Relaxed structures from a DFT study of interstitial C at the metastable form of the coincidence interface of C54 TiSi2(001) with N-terminated wurtzite AlN(000-1)

They can include metastable forms and reference structures, such as a clean host or a free molecule. Learned potentials proposed many of the starting structures, and made any amorphous part.

A periodic cell (Al36CN36Si54Ti27), relaxed in r2SCAN with the first 30 atoms held:
154
Lattice="9.5153 0 0 4.7153 8.2648 0 0.8578 1.5843 25.1035" pbc="T T T"
N 3.264 2.288 20.747
N 4.846 5.055 20.742
N 11.171 5.067 20.727
N 8.016 5.071 20.821
N 9.573 7.799 20.839
N 6.41 7.801 20.876
N 6.425 2.31 20.958
N 9.617 2.317 20.951
N 12.746 7.788 20.97
Al 4.761 3.267 21.393
Al 11.278 3.281 21.377
Al 6.401 5.943 21.395
Al 12.765 5.861 21.38
Al 9.617 5.959 21.353
Al 7.999 8.756 21.404
Al 8.016 3.275 21.486
Al 11.121 8.715 21.503
Al 14.354 8.726 21.539
Si 3.304 4.128 23.579
Ti 5.778 2.685 23.942
Si 5.774 5.519 23.864
Si 10.285 5.495 23.869
Si 7.996 9.505 23.86
Ti 10.445 2.698 23.997
Si 8.1 3.957 23.974
Ti 8.064 6.863 24.004
Ti 12.829 6.898 23.989
Si 5.597 8.288 24.005
Si 10.604 8.311 23.977
Si 12.884 9.576 24.112
Si 3.589 1.758 0.898
Ti 10.79 3.149 0.854
Si 1.343 0.418 0.965
Si 6.047 0.404 1.006
Si 8.392 1.752 1.008
Ti 6.019 3.154 0.958
Si 3.681 4.547 0.955
Si 8.442 4.546 0.973
Si 5.96 5.892 0.986
Si 10.741 5.887 0.999
Ti 8.371 7.277 0.953
Ti 13.147 7.278 1.097
Si 3.675 0.424 3.089
Si 8.424 0.421 3.146
Si 1.222 1.765 3.075
Si 5.976 1.757 3.105
Ti 3.635 3.127 3.08
Ti 8.382 3.152 3.116
Si 6.029 4.534 3.108
Si 10.796 4.499 3.077
Si 3.579 5.839 3.134
Si 8.327 5.889 3.104
Ti 5.977 7.284 3.11
Ti 10.74 7.268 3.122
Ti 2.424 1.047 5.239
Ti 7.184 1.049 5.232
Si 4.829 2.429 5.227
Si 9.59 2.417 5.231
Si 2.392 3.762 5.197
Si 7.135 3.802 5.217
Ti 4.785 5.178 5.242
Ti 9.551 5.176 5.213
Si 7.193 6.592 5.241
Si 11.945 6.584 5.219
Si 4.74 7.919 5.249
Si 9.484 7.929 5.239
Si 7.204 2.434 7.293
Si 4.739 3.782 7.323
Ti 11.923 5.171 7.282
Si 9.532 6.556 7.349
Ti 4.797 1.022 7.413
Ti 9.571 1.036 7.392
Si 2.424 2.438 7.39
Si 9.546 3.783 7.354
Ti 7.132 5.195 7.361
Si 4.78 6.604 7.386
Si 7.077 7.898 7.4
Si 11.901 7.901 7.381
Si 8.258 1.784 9.383
Ti 5.988 3.064 9.383
Si 3.55 4.483 9.386
Si 8.476 4.579 9.412
Si 10.771 5.805 9.364
Si 10.678 8.368 9.499
Si 3.51 1.743 9.552
Ti 10.658 3.035 9.593
Si 5.894 5.823 9.556
Ti 8.239 7.193 9.582
Si 5.936 8.571 9.649
Ti 13.031 7.272 9.697
C 6.103 4.355 10.998
Si 9.248 0.834 11.521
Ti 4.376 3.26 11.51
Ti 7.965 3.262 11.535
Ti 9.629 5.707 11.514
Si 6.668 0.945 11.641
Si 8.64 8.796 11.602
Si 12.551 5.672 11.743
Si 7.085 5.751 11.704
Si 11.246 3.696 11.902
N 14.364 8.797 13.343
N 6.488 6.043 13.414
N 8.065 8.782 13.386
N 12.82 6.029 13.541
N 11.219 8.775 13.461
N 4.838 3.243 13.566
N 8.038 3.242 13.598
N 9.658 6.043 13.608
N 11.207 3.256 13.66
Al 6.449 7.869 13.92
Al 4.9 5.084 13.999
Al 8.091 5.083 14.039
Al 12.804 7.862 14.008
Al 3.296 2.324 14.095
Al 9.601 2.328 14.07
Al 6.443 2.353 14.062
Al 11.207 5.137 14.12
Al 9.647 7.843 14.05
N 4.881 5.098 15.917
N 8.027 5.084 15.948
N 6.426 7.858 15.851
N 9.614 7.87 15.942
N 12.788 7.86 15.911
N 3.28 2.307 15.974
N 6.458 2.316 15.958
N 9.622 2.304 15.96
N 11.219 5.093 16
Al 4.88 3.247 16.471
Al 8.035 3.24 16.501
Al 11.2 3.235 16.491
Al 6.453 6.022 16.467
Al 9.608 6.018 16.472
Al 12.811 6.026 16.481
Al 8.007 8.743 16.496
Al 11.202 8.767 16.526
Al 14.363 8.754 16.52
N 4.877 3.232 18.369
N 8.034 3.229 18.422
N 11.19 3.226 18.379
N 6.443 6.013 18.361
N 9.597 6.007 18.363
N 12.792 6.02 18.371
N 7.997 8.726 18.38
N 11.194 8.75 18.436
N 14.348 8.745 18.431
Al 3.277 2.309 18.884
Al 4.86 5.077 18.883
Al 8.022 5.08 18.922
Al 11.191 5.08 18.859
Al 9.59 7.822 18.943
Al 6.446 2.322 18.997
Al 9.623 2.318 19.001
Al 6.421 7.821 18.979
Al 12.771 7.82 19.02

A periodic cell (Al36CN36Si54Ti27), relaxed in r2SCAN with the first 30 atoms held:
154
Lattice="9.5153 0 0 4.7153 8.2648 0 0.8578 1.5843 25.1035" pbc="T T T"
N 3.264 2.288 20.747
N 4.846 5.055 20.742
N 11.171 5.067 20.727
N 8.016 5.071 20.821
N 9.573 7.799 20.839
N 6.41 7.801 20.876
N 6.425 2.31 20.958
N 9.617 2.317 20.951
N 12.746 7.788 20.97
Al 4.761 3.267 21.393
Al 11.278 3.281 21.377
Al 6.401 5.943 21.395
Al 12.765 5.861 21.38
Al 9.617 5.959 21.353
Al 7.999 8.756 21.404
Al 8.016 3.275 21.486
Al 11.121 8.715 21.503
Al 14.354 8.726 21.539
Si 3.304 4.128 23.579
Ti 5.778 2.685 23.942
Si 5.774 5.519 23.864
Si 10.285 5.495 23.869
Si 7.996 9.505 23.86
Ti 10.445 2.698 23.997
Si 8.1 3.957 23.974
Ti 8.064 6.863 24.004
Ti 12.829 6.898 23.989
Si 5.597 8.288 24.005
Si 10.604 8.311 23.977
Si 12.884 9.576 24.112
Si 3.614 1.819 0.898
Ti 10.815 3.206 0.851
Ti 8.399 7.338 0.95
Si 1.368 0.477 0.962
Si 6.072 0.466 1.006
Si 8.419 1.812 1.007
Ti 6.05 3.213 0.96
Si 3.708 4.605 0.959
Si 8.471 4.607 0.969
Si 10.768 5.948 1.002
Si 5.988 5.952 0.988
Ti 13.173 7.337 1.1
Si 3.708 0.5 3.076
Si 8.454 0.501 3.147
Si 1.245 1.842 3.069
Si 6.01 1.83 3.113
Ti 3.664 3.203 3.086
Ti 8.409 3.23 3.11
Si 6.063 4.606 3.11
Si 10.82 4.572 3.073
Si 3.611 5.917 3.148
Si 8.361 5.963 3.102
Ti 10.78 7.342 3.127
Ti 6.009 7.357 3.108
Ti 2.472 1.163 5.218
Ti 7.233 1.162 5.248
Si 4.876 2.554 5.225
Si 9.634 2.553 5.217
Si 2.443 3.915 5.2
Si 7.196 3.919 5.227
Ti 4.842 5.3 5.247
Ti 9.599 5.294 5.215
Si 7.237 6.704 5.24
Si 4.788 8.031 5.236
Si 9.528 8.039 5.222
Si 12.002 6.699 5.256
Si 2.493 2.587 7.323
Si 7.254 2.552 7.322
Si 4.792 3.9 7.326
Si 9.598 3.94 7.347
Si 9.583 6.707 7.345
Ti 4.852 1.151 7.366
Ti 9.673 1.163 7.35
Ti 7.168 5.331 7.376
Ti 11.997 5.297 7.357
Si 4.836 6.76 7.379
Si 7.156 8.025 7.389
Si 11.933 8.039 7.425
Si 8.447 1.865 9.333
Si 3.519 1.88 9.38
Ti 6.106 3.354 9.425
Si 10.753 5.971 9.381
Ti 10.75 3.244 9.491
Si 8.458 4.643 9.453
Si 3.821 4.705 9.531
Si 5.925 6.155 9.543
Ti 8.342 7.339 9.607
Si 10.697 8.86 9.589
Ti 13.029 7.433 9.716
Si 5.995 8.658 9.703
C 6.137 2.088 11.023
Ti 4.273 3.092 11.522
Ti 8.11 3.131 11.503
Ti 9.664 5.656 11.529
Si 9.399 0.874 11.647
Si 7.062 5.562 11.551
Si 8.146 8.915 11.635
Si 12.413 5.627 11.712
Si 11.735 8.876 11.706
Si 11.2 3.527 11.914
N 6.459 5.914 13.345
N 11.246 8.667 13.429
N 14.401 8.688 13.437
N 4.806 3.187 13.533
N 12.81 5.945 13.511
N 8.026 8.671 13.471
N 8.018 3.155 13.596
N 9.629 5.961 13.59
N 11.161 3.192 13.687
Al 6.416 2.286 14.015
Al 4.881 5.011 13.998
Al 8.048 4.995 14.01
Al 6.443 7.728 13.965
Al 9.629 7.764 14.021
Al 12.829 7.757 14.049
Al 3.26 2.25 14.072
Al 9.574 2.247 14.098
Al 11.188 5.066 14.115
N 6.438 2.253 15.927
N 4.868 5.04 15.913
N 8.014 5.026 15.933
N 6.42 7.772 15.883
N 9.616 7.812 15.922
N 12.781 7.795 15.93
N 9.607 2.244 15.982
N 3.267 2.255 15.963
N 11.209 5.041 15.995
Al 4.866 3.187 16.463
Al 8.016 3.184 16.491
Al 11.19 3.183 16.49
Al 6.445 5.953 16.482
Al 9.594 5.966 16.462
Al 12.799 5.964 16.492
Al 8.004 8.688 16.482
Al 11.191 8.714 16.522
Al 14.36 8.694 16.531
N 4.873 3.2 18.363
N 8.023 3.197 18.417
N 11.185 3.197 18.379
N 6.438 5.974 18.37
N 9.589 5.976 18.356
N 12.786 5.985 18.376
N 7.995 8.696 18.373
N 11.189 8.72 18.433
N 14.344 8.711 18.439
Al 3.272 2.28 18.882
Al 4.855 5.044 18.886
Al 8.018 5.049 18.923
Al 11.184 5.051 18.86
Al 9.585 7.795 18.941
Al 6.44 2.294 18.998
Al 9.617 2.29 18.997
Al 6.42 7.792 18.977
Al 12.766 7.791 19.02

A periodic cell (Al36CN36Si54Ti27), relaxed in r2SCAN with the first 30 atoms held:
154
Lattice="9.5153 0 0 4.7153 8.2648 0 0.8578 1.5843 25.1035" pbc="T T T"
N 3.264 2.288 20.747
N 4.846 5.055 20.742
N 11.171 5.067 20.727
N 8.016 5.071 20.821
N 9.573 7.799 20.839
N 6.41 7.801 20.876
N 6.425 2.31 20.958
N 9.617 2.317 20.951
N 12.746 7.788 20.97
Al 4.761 3.267 21.393
Al 11.278 3.281 21.377
Al 6.401 5.943 21.395
Al 12.765 5.861 21.38
Al 9.617 5.959 21.353
Al 7.999 8.756 21.404
Al 8.016 3.275 21.486
Al 11.121 8.715 21.503
Al 14.354 8.726 21.539
Si 3.304 4.128 23.579
Ti 5.778 2.685 23.942
Si 5.774 5.519 23.864
Si 10.285 5.495 23.869
Si 7.996 9.505 23.86
Ti 10.445 2.698 23.997
Si 8.1 3.957 23.974
Ti 8.064 6.863 24.004
Ti 12.829 6.898 23.989
Si 5.597 8.288 24.005
Si 10.604 8.311 23.977
Si 12.884 9.576 24.112
Si 3.619 1.803 0.899
Ti 10.818 3.191 0.851
Si 1.371 0.461 0.962
Si 6.072 0.451 1.002
Si 8.422 1.801 1.01
Ti 6.052 3.201 0.959
Si 3.71 4.587 0.953
Si 8.473 4.59 0.972
Si 5.989 5.936 0.993
Si 10.768 5.927 1
Ti 8.401 7.322 0.952
Ti 13.175 7.321 1.097
Si 3.733 0.477 3.079
Si 8.477 0.472 3.144
Si 1.269 1.82 3.075
Si 6.03 1.812 3.104
Ti 3.686 3.18 3.085
Ti 8.432 3.207 3.122
Si 6.09 4.588 3.113
Si 10.849 4.55 3.074
Si 3.642 5.891 3.139
Si 8.383 5.943 3.107
Ti 6.035 7.338 3.111
Ti 10.8 7.319 3.114
Ti 2.506 1.132 5.225
Ti 7.256 1.147 5.221
Si 4.9 2.524 5.229
Si 9.665 2.514 5.236
Si 2.465 3.858 5.205
Si 7.216 3.886 5.245
Ti 4.867 5.263 5.248
Ti 9.622 5.254 5.212
Si 7.269 6.672 5.249
Si 12.022 6.657 5.214
Si 4.821 8.015 5.242
Si 9.562 7.997 5.218
Ti 4.895 1.109 7.35
Ti 12.044 5.259 7.304
Si 11.999 7.989 7.319
Ti 9.676 1.13 7.395
Si 2.528 2.542 7.351
Si 7.27 2.517 7.354
Si 4.866 3.857 7.369
Si 9.607 3.896 7.364
Ti 7.213 5.292 7.389
Si 9.648 6.647 7.356
Si 4.886 6.713 7.364
Si 7.179 8.006 7.395
Si 8.397 1.823 9.398
Si 3.692 1.929 9.404
Si 10.887 5.889 9.376
Ti 6.124 3.236 9.528
Ti 10.773 3.19 9.522
Si 8.515 4.645 9.479
Si 3.798 4.673 9.47
Si 5.955 6.118 9.529
Si 10.718 8.454 9.45
Ti 8.379 7.321 9.583
Ti 13.108 7.365 9.612
Si 6.032 8.644 9.764
C 9.742 7.974 11.168
Ti 8.189 3.149 11.524
Ti 4.235 3.249 11.487
Si 9.182 0.738 11.591
Si 6.993 5.439 11.566
Ti 9.678 5.795 11.576
Si 3.547 0.776 11.651
Si 6.598 0.765 11.711
Si 12.435 5.661 11.734
Si 11.27 3.562 11.925
N 6.434 5.922 13.346
N 7.971 8.708 13.439
N 14.322 8.707 13.393
N 4.816 3.229 13.528
N 12.767 5.992 13.544
N 11.184 8.756 13.517
N 8.034 3.185 13.6
N 9.6 5.974 13.622
N 11.147 3.222 13.693
Al 6.393 7.758 13.922
Al 4.849 5.046 14.011
Al 8.028 5.017 14.032
Al 9.589 7.803 14.009
Al 3.261 2.292 14.061
Al 6.419 2.342 14.05
Al 9.57 2.257 14.097
Al 11.165 5.091 14.139
Al 12.756 7.814 14.05
N 7.992 5.046 15.948
N 4.844 5.065 15.924
N 6.39 7.796 15.858
N 9.581 7.833 15.924
N 12.753 7.823 15.939
N 3.257 2.277 15.957
N 6.427 2.294 15.955
N 9.596 2.259 15.982
N 11.188 5.061 16.013
Al 4.85 3.214 16.472
Al 8.009 3.205 16.505
Al 11.178 3.199 16.49
Al 6.423 5.979 16.479
Al 9.573 5.991 16.466
Al 12.778 5.993 16.495
Al 7.977 8.708 16.474
Al 11.162 8.741 16.515
Al 14.338 8.709 16.53
N 4.86 3.214 18.37
N 8.019 3.209 18.427
N 11.176 3.206 18.381
N 6.426 5.99 18.37
N 9.578 5.989 18.361
N 12.775 5.999 18.38
N 7.979 8.708 18.37
N 11.173 8.733 18.433
N 14.333 8.722 18.44
Al 3.263 2.29 18.882
Al 4.844 5.057 18.884
Al 8.009 5.062 18.922
Al 11.174 5.062 18.857
Al 9.573 7.807 18.938
Al 6.431 2.305 18.994
Al 9.611 2.3 18.998
Al 6.409 7.803 18.977
Al 12.753 7.804 19.017

A periodic cell (Al36CN36Si54Ti27), relaxed in r2SCAN with the first 30 atoms held:
154
Lattice="9.5153 0 0 4.7153 8.2648 0 0.8578 1.5843 25.1035" pbc="T T T"
N 3.264 2.288 20.747
N 4.846 5.055 20.742
N 11.171 5.067 20.727
N 8.016 5.071 20.821
N 9.573 7.799 20.839
N 6.41 7.801 20.876
N 6.425 2.31 20.958
N 9.617 2.317 20.951
N 12.746 7.788 20.97
Al 4.761 3.267 21.393
Al 11.278 3.281 21.377
Al 6.401 5.943 21.395
Al 12.765 5.861 21.38
Al 9.617 5.959 21.353
Al 7.999 8.756 21.404
Al 8.016 3.275 21.486
Al 11.121 8.715 21.503
Al 14.354 8.726 21.539
Si 3.304 4.128 23.579
Ti 5.778 2.685 23.942
Si 5.774 5.519 23.864
Si 10.285 5.495 23.869
Si 7.996 9.505 23.86
Ti 10.445 2.698 23.997
Si 8.1 3.957 23.974
Ti 8.064 6.863 24.004
Ti 12.829 6.898 23.989
Si 5.597 8.288 24.005
Si 10.604 8.311 23.977
Si 12.884 9.576 24.112
Si 3.633 1.853 0.9
Ti 10.834 3.24 0.851
Ti 8.418 7.372 0.949
Si 1.387 0.508 0.957
Si 6.091 0.5 1.005
Si 8.439 1.849 1.007
Ti 6.071 3.249 0.959
Si 3.726 4.64 0.961
Si 8.49 4.642 0.968
Si 6.005 5.985 0.989
Si 10.786 5.985 1.002
Ti 13.193 7.373 1.099
Si 3.743 0.538 3.073
Si 8.484 0.54 3.144
Si 1.275 1.885 3.064
Si 6.038 1.874 3.113
Ti 3.691 3.244 3.09
Ti 8.434 3.269 3.113
Si 6.094 4.648 3.104
Si 10.839 4.619 3.07
Si 3.637 5.965 3.147
Si 8.391 6.003 3.105
Ti 6.04 7.399 3.108
Ti 10.807 7.384 3.131
Ti 2.517 1.228 5.204
Ti 7.275 1.241 5.236
Si 4.913 2.604 5.241
Si 9.68 2.611 5.215
Si 2.484 4.001 5.183
Si 7.24 3.991 5.229
Ti 4.885 5.362 5.23
Ti 9.648 5.381 5.227
Si 7.294 6.774 5.235
Si 4.838 8.111 5.237
Si 9.578 8.129 5.234
Si 12.046 6.787 5.26
Si 7.271 2.636 7.331
Si 2.538 2.684 7.271
Si 4.866 3.968 7.336
Si 9.618 4.003 7.325
Ti 12.043 5.357 7.336
Si 4.872 6.809 7.336
Ti 4.913 1.218 7.433
Ti 9.696 1.244 7.377
Ti 7.222 5.405 7.377
Si 9.623 6.831 7.375
Si 7.178 8.097 7.376
Si 11.986 8.124 7.392
Si 3.306 1.867 9.335
Si 8.36 1.942 9.353
Ti 10.781 3.342 9.446
Si 3.833 4.704 9.443
Si 10.753 6.026 9.361
Ti 6.17 3.54 9.451
Si 8.544 4.709 9.451
Si 5.931 6.218 9.518
Ti 8.315 7.385 9.602
Ti 13.129 7.415 9.585
Si 5.972 8.691 9.72
Si 5.44 1.199 10.128
C 11.479 6.79 10.949
Ti 4.151 3.16 11.454
Ti 8.239 3.189 11.502
Si 7.024 5.47 11.53
Si 9.278 0.832 11.643
Ti 9.739 5.641 11.577
Si 11.58 8.518 11.655
Si 8.093 8.943 11.656
Si 12.464 5.443 11.791
Si 11.124 3.447 11.941
N 6.443 5.875 13.34
N 11.205 8.616 13.422
N 14.356 8.641 13.436
N 4.81 3.137 13.465
N 12.783 5.903 13.529
N 8.016 8.627 13.478
N 8.001 3.115 13.58
N 9.61 5.914 13.613
N 11.141 3.123 13.717
Al 6.409 2.239 14
Al 4.877 4.96 13.985
Al 8.023 4.955 14.011
Al 6.417 7.692 13.953
Al 9.599 7.72 14.043
Al 3.262 2.21 14.055
Al 9.549 2.194 14.101
Al 11.161 5.002 14.135
Al 12.8 7.724 14.062
N 6.423 2.219 15.915
N 4.855 5.002 15.902
N 7.996 4.993 15.934
N 6.402 7.744 15.876
N 9.599 7.779 15.935
N 12.76 7.763 15.937
N 3.265 2.228 15.954
N 9.586 2.21 15.988
N 11.194 5.006 16.006
Al 11.178 3.146 16.485
Al 4.857 3.157 16.466
Al 8 3.154 16.494
Al 6.43 5.925 16.477
Al 9.578 5.932 16.468
Al 12.787 5.93 16.491
Al 7.988 8.662 16.48
Al 11.174 8.685 16.526
Al 14.344 8.663 16.533
N 4.867 3.183 18.364
N 8.014 3.179 18.418
N 11.178 3.176 18.377
N 6.429 5.958 18.366
N 9.581 5.957 18.359
N 12.78 5.966 18.374
N 7.986 8.681 18.372
N 11.18 8.704 18.434
N 14.335 8.692 18.44
Al 3.265 2.265 18.884
Al 4.849 5.029 18.887
Al 8.01 5.034 18.924
Al 11.177 5.033 18.859
Al 9.576 7.78 18.941
Al 6.434 2.279 19.002
Al 9.61 2.274 18.997
Al 6.412 7.777 18.977
Al 12.758 7.775 19.02

A periodic cell (Al36CN36Si54Ti27), relaxed in r2SCAN with the first 30 atoms held:
154
Lattice="9.5153 0 0 4.7153 8.2648 0 0.8578 1.5843 25.1035" pbc="T T T"
N 3.264 2.288 20.747
N 4.846 5.055 20.742
N 11.171 5.067 20.727
N 8.016 5.071 20.821
N 9.573 7.799 20.839
N 6.41 7.801 20.876
N 6.425 2.31 20.958
N 9.617 2.317 20.951
N 12.746 7.788 20.97
Al 4.761 3.267 21.393
Al 11.278 3.281 21.377
Al 6.401 5.943 21.395
Al 12.765 5.861 21.38
Al 9.617 5.959 21.353
Al 7.999 8.756 21.404
Al 8.016 3.275 21.486
Al 11.121 8.715 21.503
Al 14.354 8.726 21.539
Si 3.304 4.128 23.579
Ti 5.778 2.685 23.942
Si 5.774 5.519 23.864
Si 10.285 5.495 23.869
Si 7.996 9.505 23.86
Ti 10.445 2.698 23.997
Si 8.1 3.957 23.974
Ti 8.064 6.863 24.004
Ti 12.829 6.898 23.989
Si 5.597 8.288 24.005
Si 10.604 8.311 23.977
Si 12.884 9.576 24.112
Ti 10.805 3.179 0.849
Si 3.607 1.791 0.898
Ti 8.388 7.309 0.946
Si 1.36 0.447 0.958
Si 6.062 0.436 1.009
Si 8.412 1.78 1.008
Ti 6.04 3.182 0.966
Si 3.696 4.575 0.959
Si 8.459 4.576 0.968
Si 5.975 5.921 0.988
Si 10.754 5.917 1
Ti 13.162 7.307 1.101
Si 3.708 0.46 3.072
Si 1.238 1.806 3.057
Si 6.003 1.789 3.122
Ti 3.662 3.164 3.088
Ti 8.399 3.193 3.108
Si 10.822 4.534 3.07
Si 6.058 4.57 3.119
Si 8.359 5.926 3.094
Ti 6.004 7.319 3.104
Ti 10.772 7.302 3.125
Si 8.441 0.463 3.151
Si 3.604 5.881 3.151
Ti 2.47 1.11 5.196
Si 4.865 2.5 5.244
Si 9.636 2.502 5.2
Si 2.43 3.84 5.206
Si 7.184 3.857 5.244
Ti 9.589 5.234 5.204
Si 7.224 6.622 5.218
Si 11.983 6.639 5.25
Si 4.782 7.974 5.223
Si 9.519 7.977 5.226
Ti 7.222 1.117 5.266
Ti 4.824 5.232 5.257
Ti 9.603 1.109 7.308
Si 2.501 2.487 7.333
Si 9.563 3.862 7.333
Ti 11.986 5.228 7.335
Si 9.587 6.614 7.336
Si 7.153 7.972 7.32
Ti 4.826 1.074 7.384
Si 7.168 2.513 7.377
Si 4.808 3.839 7.391
Ti 7.164 5.26 7.389
Si 4.811 6.675 7.361
Si 11.913 7.989 7.421
Si 8.481 1.905 9.359
Si 10.822 5.932 9.393
Si 6.096 8.671 9.398
Si 3.595 1.811 9.489
Ti 10.81 3.21 9.455
Si 8.489 4.583 9.46
Si 3.772 4.653 9.499
Ti 8.268 7.233 9.518
Si 10.556 8.435 9.533
Ti 6.057 3.185 9.588
Si 5.891 6.066 9.56
Ti 13.115 7.468 9.671
C 8.383 0.939 11.02
Ti 8.409 3.103 11.538
Ti 4.08 3.201 11.508
Ti 9.65 5.708 11.532
Si 6.612 1.045 11.55
Si 7.048 5.498 11.563
Si 12.371 5.55 11.696
Si 7.73 8.897 11.674
Si 0.551 0.967 11.769
Si 11.066 3.46 11.963
N 11.174 8.791 13.313
N 6.457 5.915 13.357
N 4.786 3.218 13.501
N 12.783 6.011 13.475
N 8.012 8.707 13.514
N 14.43 8.726 13.506
N 8.061 3.167 13.601
N 9.62 6.023 13.591
N 11.181 3.234 13.761
Al 12.784 7.851 13.946
Al 6.414 2.361 14.007
Al 4.851 5.047 13.977
Al 8.063 5.021 14.015
Al 6.449 7.728 14.025
Al 9.617 7.834 14.007
Al 3.27 2.282 14.116
Al 11.179 5.119 14.112
Al 9.6 2.278 14.163
N 6.435 2.295 15.92
N 8.015 5.049 15.937
N 4.854 5.069 15.902
N 6.421 7.782 15.922
N 9.619 7.849 15.918
N 12.757 7.843 15.872
N 3.273 2.281 15.995
N 9.608 2.272 16.028
N 11.204 5.08 15.996
Al 4.865 3.222 16.472
Al 8.015 3.212 16.505
Al 11.194 3.22 16.498
Al 6.44 5.963 16.489
Al 9.594 6.001 16.46
Al 12.79 6.012 16.469
Al 8.007 8.709 16.495
Al 11.188 8.75 16.513
Al 14.345 8.709 16.524
N 4.874 3.219 18.369
N 8.02 3.213 18.425
N 11.187 3.218 18.387
N 6.435 5.981 18.376
N 9.587 5.994 18.357
N 12.785 6.01 18.363
N 7.995 8.709 18.383
N 11.188 8.739 18.429
N 14.338 8.72 18.437
Al 3.272 2.295 18.881
Al 4.849 5.061 18.885
Al 8.018 5.063 18.925
Al 11.184 5.071 18.856
Al 9.586 7.81 18.942
Al 6.439 2.309 19
Al 9.617 2.303 18.991
Al 6.417 7.802 18.973
Al 12.763 7.807 19.021

A periodic cell (Al36N36Si54Ti27), relaxed in r2SCAN with the first 30 atoms held:
153
Lattice="9.5153 0 0 4.7153 8.2648 0 0.8578 1.5843 25.1035" pbc="T T T"
N 3.264 2.288 20.747
N 4.846 5.055 20.742
N 11.171 5.067 20.727
N 8.016 5.071 20.821
N 9.573 7.799 20.839
N 6.41 7.801 20.876
N 6.425 2.31 20.958
N 9.617 2.317 20.951
N 12.746 7.788 20.97
Al 4.761 3.267 21.393
Al 11.278 3.281 21.377
Al 6.401 5.943 21.395
Al 12.765 5.861 21.38
Al 9.617 5.959 21.353
Al 7.999 8.756 21.404
Al 8.016 3.275 21.486
Al 11.121 8.715 21.503
Al 14.354 8.726 21.539
Si 3.304 4.128 23.579
Ti 5.778 2.685 23.942
Si 5.774 5.519 23.864
Si 10.285 5.495 23.869
Si 7.996 9.505 23.86
Ti 10.445 2.698 23.997
Si 8.1 3.957 23.974
Ti 8.064 6.863 24.004
Ti 12.829 6.898 23.989
Si 5.597 8.288 24.005
Si 10.604 8.311 23.977
Si 12.884 9.576 24.112
Si 3.614 1.796 0.908
Ti 10.815 3.185 0.855
Si 6.07 0.444 1.012
Si 1.368 0.456 0.967
Si 8.416 1.792 1.016
Ti 6.047 3.192 0.968
Si 3.707 4.583 0.963
Si 8.469 4.584 0.976
Si 5.983 5.928 0.998
Si 10.763 5.923 1.007
Ti 8.396 7.315 0.956
Ti 13.171 7.315 1.107
Si 3.723 0.47 3.086
Si 1.258 1.814 3.08
Si 6.021 1.8 3.125
Ti 3.678 3.173 3.099
Ti 8.422 3.2 3.13
Si 10.843 4.542 3.082
Si 6.077 4.58 3.125
Si 8.372 5.934 3.112
Ti 6.021 7.33 3.12
Ti 10.792 7.31 3.134
Si 8.465 0.47 3.162
Si 3.626 5.885 3.159
Ti 2.49 1.121 5.233
Si 4.887 2.512 5.249
Si 9.654 2.502 5.244
Si 2.451 3.847 5.225
Ti 9.611 5.242 5.221
Si 9.544 7.99 5.232
Ti 7.242 1.125 5.264
Si 7.206 3.871 5.254
Ti 4.852 5.25 5.272
Si 7.25 6.659 5.254
Si 12.011 6.651 5.256
Si 4.801 8.001 5.257
Ti 12.021 5.247 7.344
Si 9.619 6.636 7.346
Ti 4.896 1.083 7.379
Ti 9.676 1.119 7.405
Si 2.534 2.516 7.365
Si 7.248 2.519 7.378
Si 4.854 3.848 7.391
Si 9.609 3.88 7.366
Ti 7.2 5.277 7.39
Si 4.852 6.705 7.391
Si 7.178 7.985 7.395
Si 11.966 7.988 7.425
Si 3.712 1.875 9.421
Si 8.412 1.858 9.395
Si 10.815 5.92 9.404
Ti 10.791 3.151 9.521
Si 3.78 4.644 9.494
Si 8.497 4.615 9.455
Si 5.936 6.072 9.53
Ti 6.109 3.214 9.574
Ti 8.322 7.258 9.577
Si 10.695 8.495 9.555
Ti 13.098 7.375 9.698
Si 6.043 8.591 9.729
Ti 4.149 3.193 11.485
Ti 9.64 5.676 11.542
Si 9.361 0.814 11.608
Si 6.932 0.991 11.559
Ti 8.314 3.225 11.558
Si 7.006 5.451 11.564
Si 8.094 8.917 11.576
Si 12.41 5.636 11.713
Si 11.187 3.571 11.943
N 6.433 5.921 13.336
N 11.193 8.77 13.339
N 7.979 8.706 13.422
N 14.357 8.712 13.407
N 4.803 3.215 13.491
N 12.77 5.986 13.513
N 8.046 3.195 13.618
N 9.612 6.016 13.585
N 11.156 3.218 13.71
Al 6.408 7.745 13.937
Al 6.419 2.339 14
Al 4.848 5.036 13.986
Al 8.042 5.036 14.014
Al 9.61 7.831 13.978
Al 12.754 7.818 13.986
Al 3.26 2.28 14.06
Al 9.58 2.26 14.111
Al 11.162 5.103 14.119
N 6.428 2.289 15.917
N 4.847 5.063 15.903
N 8.001 5.058 15.934
N 6.399 7.795 15.861
N 9.598 7.85 15.894
N 12.749 7.83 15.892
N 3.262 2.277 15.953
N 9.6 2.261 15.989
N 11.189 5.068 15.996
Al 4.856 3.212 16.459
Al 8.009 3.211 16.483
Al 11.183 3.206 16.482
Al 6.427 5.976 16.472
Al 9.58 6.002 16.454
Al 12.78 5.998 16.473
Al 7.987 8.71 16.47
Al 11.172 8.747 16.505
Al 14.336 8.708 16.517
N 4.865 3.214 18.361
N 8.018 3.212 18.413
N 11.181 3.211 18.375
N 6.428 5.988 18.364
N 9.582 5.995 18.352
N 12.778 6.004 18.365
N 7.985 8.708 18.365
N 11.179 8.736 18.423
N 14.334 8.72 18.43
Al 3.266 2.292 18.879
Al 4.845 5.059 18.881
Al 8.011 5.064 18.918
Al 11.177 5.066 18.853
Al 9.577 7.81 18.938
Al 6.434 2.308 18.992
Al 9.611 2.302 18.989
Al 6.41 7.803 18.973
Al 12.756 7.804 19.015
